Relaxed structures from a DFT study of one Au atom on free-standing monolayer 1H-MoS2 with one S vacancy in the upper face, at 2% biaxial tension

They can include metastable forms and reference structures, such as a clean host or a free molecule. Learned potentials proposed many of the starting structures, and made any amorphous part.

A slab (AuMo27S53, net moment 1 μB), relaxed in r2SCAN+rVV10:
81
Lattice="14.5613 8.407 0 -14.5613 8.407 0 0 0 17" pbc="T T F"
S -4.856 2.827 6.806
S -1.636 2.826 6.777
S 1.634 2.826 6.776
S 4.854 2.827 6.806
S -9.709 5.63 6.8
S -6.477 5.628 6.8
S -3.243 5.631 6.794
S -0.001 5.624 6.793
S 3.241 5.632 6.794
S 6.475 5.628 6.8
S 9.707 5.63 6.8
S -11.329 8.442 6.792
S -8.097 8.433 6.802
S -4.864 8.429 6.797
S -1.624 8.426 6.789
S 1.621 8.426 6.789
S 4.861 8.429 6.797
S 8.095 8.433 6.802
S 11.327 8.442 6.792
S -6.476 11.232 6.799
S -3.247 11.222 6.788
S -0.001 11.222 6.787
S 3.244 11.223 6.789
S 6.474 11.232 6.799
S -1.64 14.01 6.764
S 1.638 14.01 6.764
S -0.001 0.017 6.859
Mo -1.64 1.003 8.326
Mo 1.638 1.004 8.326
Mo -0.001 3.744 8.323
Mo -6.474 3.762 8.339
Mo -3.236 3.77 8.336
Mo 3.234 3.77 8.336
Mo 6.472 3.762 8.339
Mo -11.336 6.565 8.329
Mo -8.093 6.562 8.337
Mo -4.859 6.562 8.335
Mo -1.623 6.561 8.327
Mo 1.621 6.561 8.327
Mo 4.856 6.563 8.335
Mo 8.091 6.562 8.337
Mo 11.334 6.565 8.329
Mo -9.711 9.367 8.343
Mo -6.477 9.365 8.337
Mo -3.241 9.36 8.329
Mo -0.001 9.356 8.322
Mo 3.238 9.36 8.329
Mo 6.475 9.365 8.337
Mo 9.709 9.367 8.344
Mo -4.855 12.164 8.332
Mo -1.628 12.154 8.32
Mo 1.626 12.154 8.32
Mo 4.853 12.164 8.332
Mo -0.001 14.882 8.274
S -4.855 2.833 9.874
S -1.609 2.835 9.873
S 1.607 2.835 9.873
S 4.853 2.833 9.874
S -9.716 5.629 9.866
S -6.475 5.63 9.874
S -3.237 5.636 9.871
S -0.001 5.623 9.856
S 3.235 5.636 9.871
S 6.473 5.63 9.874
S 9.714 5.629 9.866
S -11.351 8.433 9.864
S -8.093 8.429 9.876
S -4.857 8.431 9.87
S -1.618 8.428 9.863
S 1.616 8.427 9.863
S 4.855 8.431 9.87
S 8.091 8.429 9.876
S 11.349 8.432 9.864
S -6.471 11.234 9.873
S -3.238 11.226 9.866
S -0.001 11.225 9.854
S 3.235 11.226 9.866
S 6.468 11.234 9.873
S -1.608 14.03 9.853
S 1.605 14.03 9.853
Au -0.001 0.019 10.236

A slab (AuMo27S53, net moment 1 μB), relaxed in r2SCAN+rVV10:
81
Lattice="14.5613 8.407 0 -14.5613 8.407 0 0 0 17" pbc="T T F"
Au -2.372 13.721 5.883
S 0.016 0.017 7.975
S -4.849 2.807 8.03
S -1.621 2.802 7.981
S 1.644 2.788 7.996
S 4.863 2.807 8.039
S -9.696 5.607 8.021
S -6.462 5.608 8.037
S -3.229 5.605 8.034
S 0.01 5.604 8.029
S 3.244 5.601 8.042
S 6.473 5.607 8.044
S 9.708 5.609 8.026
S -11.318 8.432 7.989
S -8.082 8.415 8.036
S -4.846 8.408 8.045
S -1.609 8.406 8.043
S 1.628 8.406 8.044
S 4.857 8.409 8.047
S 8.092 8.412 8.035
S 11.328 8.423 7.982
S -6.464 11.211 8.041
S -3.224 11.206 8.037
S 0.01 11.204 8.038
S 3.235 11.213 8.039
S 6.476 11.211 8.038
S -1.594 14.007 8.02
S 1.604 14.014 7.995
Mo -1.593 0.923 9.475
Mo 0.01 3.703 9.535
Mo -11.338 6.558 9.528
Mo 11.342 6.561 9.535
Mo -12.96 9.317 9.5
Mo 0.052 15.017 9.518
Mo -6.464 3.739 9.571
Mo -3.221 3.726 9.558
Mo 3.238 3.724 9.57
Mo -8.086 6.545 9.567
Mo -4.844 6.536 9.577
Mo -1.609 6.531 9.571
Mo 1.624 6.532 9.575
Mo 4.856 6.538 9.583
Mo 8.097 6.545 9.573
Mo -9.712 9.345 9.565
Mo -6.466 9.343 9.578
Mo -3.227 9.342 9.581
Mo 0.01 9.341 9.578
Mo 3.239 9.347 9.581
Mo 6.48 9.345 9.578
Mo 9.727 9.345 9.558
Mo -8.083 12.146 9.579
Mo -1.601 12.142 9.566
Mo -4.84 12.151 9.57
Mo 1.615 12.163 9.568
Mo 4.855 12.152 9.569
S -1.57 2.731 11.061
S 1.583 2.731 11.072
S -4.836 2.799 11.099
S -9.725 5.626 11.087
S -6.469 5.606 11.108
S -3.22 5.588 11.107
S 0.007 5.568 11.092
S 3.233 5.59 11.114
S 6.481 5.608 11.115
S 9.737 5.623 11.094
S -11.391 8.403 11.071
S -8.097 8.408 11.108
S -4.846 8.406 11.116
S -1.607 8.4 11.112
S 1.624 8.402 11.115
S 4.86 8.411 11.117
S 8.112 8.412 11.107
S 11.407 8.412 11.063
S -9.708 11.204 11.11
S -6.458 11.216 11.112
S -3.22 11.222 11.111
S 0.01 11.219 11.111
S 3.235 11.231 11.109
S 6.475 11.218 11.108
S -1.562 14.093 11.05
S 1.607 14.095 11.082

A slab (AuMo27S53, net moment 1 μB), relaxed in r2SCAN+rVV10:
81
Lattice="14.5613 8.407 0 -14.5613 8.407 0 0 0 17" pbc="T T F"
Au 0.045 0.042 5.916
S -1.646 2.866 7.936
S 1.639 13.991 7.938
S -4.864 2.832 7.997
S 1.64 2.822 7.965
S 4.857 2.827 8.012
S -9.702 5.626 7.99
S -6.474 5.632 8
S -3.247 5.647 7.993
S 0.001 5.633 7.99
S 3.241 5.626 8.004
S 6.47 5.624 8.01
S 9.701 5.624 8.001
S -8.089 8.436 8.004
S -4.86 8.436 8.008
S -1.622 8.433 8
S 1.621 8.426 8
S 4.855 8.421 8.008
S 8.078 8.427 7.999
S 11.291 8.427 7.957
S -11.317 8.45 7.965
S -6.476 11.233 8.01
S -3.244 11.224 7.999
S 0 11.221 7.998
S 3.246 11.214 7.994
S 6.471 11.228 8
S -1.636 14.007 7.958
S -0.014 0.014 8.156
Mo -1.672 1.032 9.444
Mo 0.038 14.886 9.446
Mo 1.64 0.969 9.487
Mo -0.003 3.74 9.502
Mo -6.476 3.763 9.534
Mo -3.235 3.776 9.521
Mo 3.229 3.757 9.538
Mo 6.471 3.759 9.549
Mo -11.343 6.569 9.503
Mo -8.092 6.565 9.534
Mo -4.859 6.566 9.54
Mo -1.623 6.562 9.53
Mo 1.619 6.558 9.534
Mo 4.853 6.556 9.547
Mo 8.089 6.562 9.54
Mo 11.336 6.568 9.515
Mo -9.713 9.36 9.538
Mo -6.477 9.366 9.547
Mo -3.238 9.365 9.542
Mo 0.001 9.359 9.535
Mo 3.237 9.357 9.54
Mo 6.471 9.362 9.542
Mo 9.702 9.362 9.523
Mo -4.854 12.166 9.54
Mo -1.622 12.163 9.524
Mo 1.632 12.159 9.522
Mo 4.852 12.162 9.53
S -1.599 2.808 11.049
S 11.374 8.445 11.034
S -1.581 14.07 11.035
S 1.614 14.06 11.05
S -4.848 2.827 11.06
S 1.579 2.784 11.053
S 4.845 2.82 11.078
S -9.727 5.636 11.052
S -6.478 5.629 11.074
S -3.236 5.629 11.07
S -0.003 5.606 11.051
S 3.227 5.62 11.079
S 6.474 5.628 11.084
S 9.724 5.637 11.064
S -11.38 8.417 11.054
S -8.1 8.426 11.079
S -4.856 8.432 11.08
S -1.616 8.426 11.073
S 1.615 8.424 11.075
S 4.854 8.427 11.08
S 8.096 8.432 11.075
S -6.47 11.235 11.084
S -3.231 11.238 11.075
S 0.004 11.236 11.061
S 3.237 11.231 11.071
S 6.469 11.236 11.073
